Relaxed crystal structures

ZnIn2S4 (R3m), relaxed in PBE:
{"group": "R3m", "cell": {"a": 3.924, "c": 38.019}, "sites": [["Zn", "3a", 0, 0, 0], ["In", "3a", 0, 0, 0.2297], ["In", "3a", 0, 0, 0.4575], ["S", "3a", 0, 0, 0.0956], ["S", "3a", 0, 0, 0.346], ["S", "3a", 0, 0, 0.5221], ["S", "3a", 0, 0, 0.9293]]}

ZnIn2S4 (Cmmm), relaxed in PBE:
{"group": "Cmmm", "cell": {"a": 7.828, "b": 10.318, "c": 3.767}, "sites": [["Zn", "2a", 0, 0, 0], ["In", "4f", 0.25, 0.25, 0.5], ["S", "4i", 0, 0.2514, 0], ["S", "4h", 0.2134, 0, 0.5]]}

ZnIn2S4 (Imma), relaxed in PBE:
{"group": "Imma", "cell": {"a": 7.809, "b": 7.73, "c": 10.201}, "sites": [["In", "4a", 0, 0, 0], ["In", "4d", 0.25, 0.25, 0.75], ["Zn", "4b", 0, 0, 0.5], ["S", "8h", 0, -0.0173, 0.2749], ["S", "8i", 0.2271, 0.25, 0.0044]]}

ZnIn2S4 (Cmcm), relaxed in PBE:
{"group": "Cmcm", "cell": {"a": 3.744, "b": 12.337, "c": 12.689}, "sites": [["Zn", "4c", 0, 0.4134, 0.25], ["In", "8f", 0, 0.1392, 0.0683], ["S", "4c", 0, 0.0287, 0.25], ["S", "4b", 0, 0.5, 0], ["S", "8f", 0, 0.2221, -0.1216]]}

ZnIn2S4 (Pbam), relaxed in PBE:
{"group": "Pbam", "cell": {"a": 7.197, "b": 11.325, "c": 3.917}, "sites": [["Zn", "2a", 0, 0, 0], ["In", "4h", 0.0123, 0.3446, 0.5], ["S", "4h", 0.2439, 0.0036, 0.5], ["S", "4g", 0.4521, 0.2828, 0]]}

ZnIn2S4 (C2/m), relaxed in PBE:
{"group": "I2/m", "cell": {"a": 6.492, "b": 3.852, "c": 12.054, "beta": 97.25}, "sites": [["Zn", "2a", 0, 0, 0], ["In", "4i", -0.0131, 0, 0.2871], ["S", "4i", 0.3616, 0, 0.3699], ["S", "4i", 0.3093, 0, 0.8812]]}

ZnIn2S4 (I-42d), relaxed in PBE:
{"group": "I-42d", "cell": {"a": 8.66, "c": 8.989}, "sites": [["Zn", "4a", 0, 0, 0], ["In", "8d", 0.3731, 0.25, 0.125], ["S", "16e", 0.0089, 0.2435, -0.1208]]}

ZnIn2S4 (Cmc21), relaxed in PBE:
{"group": "Cmc2_1", "cell": {"a": 3.699, "b": 13.9, "c": 12.844}, "sites": [["In", "4a", 0, 0.377, 0.25], ["In", "4a", 0, 0.0001, 0.0318], ["Zn", "4a", 0, 0.2386, 0.5535], ["S", "4a", 0, 0.0092, 0.2249], ["S", "4a", 0, 0.6149, -0.0386], ["S", "4a", 0, 0.364, 0.9919], ["S", "4a", 0, 0.2496, 0.7311]]}

ZnIn2S4 (Cmc21), relaxed in PBE:
{"group": "Cmc2_1", "cell": {"a": 3.792, "b": 12.576, "c": 12.876}, "sites": [["Zn", "4a", 0, 0.446, 0.192], ["In", "4a", 0, 0.1603, 0.0913], ["In", "4a", 0, 0.1329, 0.4487], ["S", "4a", 0, 0.0405, 0.2598], ["S", "4a", 0, 0.5118, 0.0202], ["S", "4a", 0, 0.2375, 0.9076], ["S", "4a", 0, 0.2026, 0.6451]]}

ZnIn2S4 (Cm), relaxed in PBE:
{"group": "Im", "cell": {"a": 6.689, "b": 3.921, "c": 13.235, "beta": 107.6}, "sites": [["In", "2a", 0, 0, 0], ["Zn", "2a", -0.0563, 0, 0.3458], ["In", "2a", 0.051, 0, 0.6928], ["S", "2a", 0.3003, 0, 0.3853], ["S", "2a", 0.6703, 0, 0.6317], ["S", "2a", 0.2782, 0, 0.8874], ["S", "2a", 0.7475, 0, 0.1526]]}

ZnIn2S4 (R-3m), relaxed in PBE:
{"group": "R-3m", "cell": {"a": 3.782, "c": 39.121}, "sites": [["Zn", "3a", 0, 0, 0], ["In", "6c", 0, 0, 0.4162], ["S", "6c", 0, 0, 0.1152], ["S", "6c", 0, 0, 0.2976]]}

ZnIn2S4 (Imma), relaxed in PBE:
{"group": "Imma", "cell": {"a": 7.647, "b": 7.573, "c": 10.789}, "sites": [["In", "4e", 0, 0.25, 0.3852], ["Zn", "4a", 0, 0, 0], ["In", "4d", 0.25, 0.25, 0.75], ["S", "8h", 0, -0.0106, 0.2382], ["S", "8i", 0.2212, 0.25, -0.0079]]}

ZnIn2S4 (C2/c), relaxed in PBE:
{"group": "C2/c", "cell": {"a": 11.235, "b": 10.482, "c": 6.365, "beta": 83.45}, "sites": [["Zn", "4e", 0, 0.2964, 0.25], ["In", "8f", 0.3011, 0.1268, 0.3386], ["S", "8f", 0.0944, 0.1879, 0.5073], ["S", "8f", 0.1659, 0.5987, 0.5529]]}
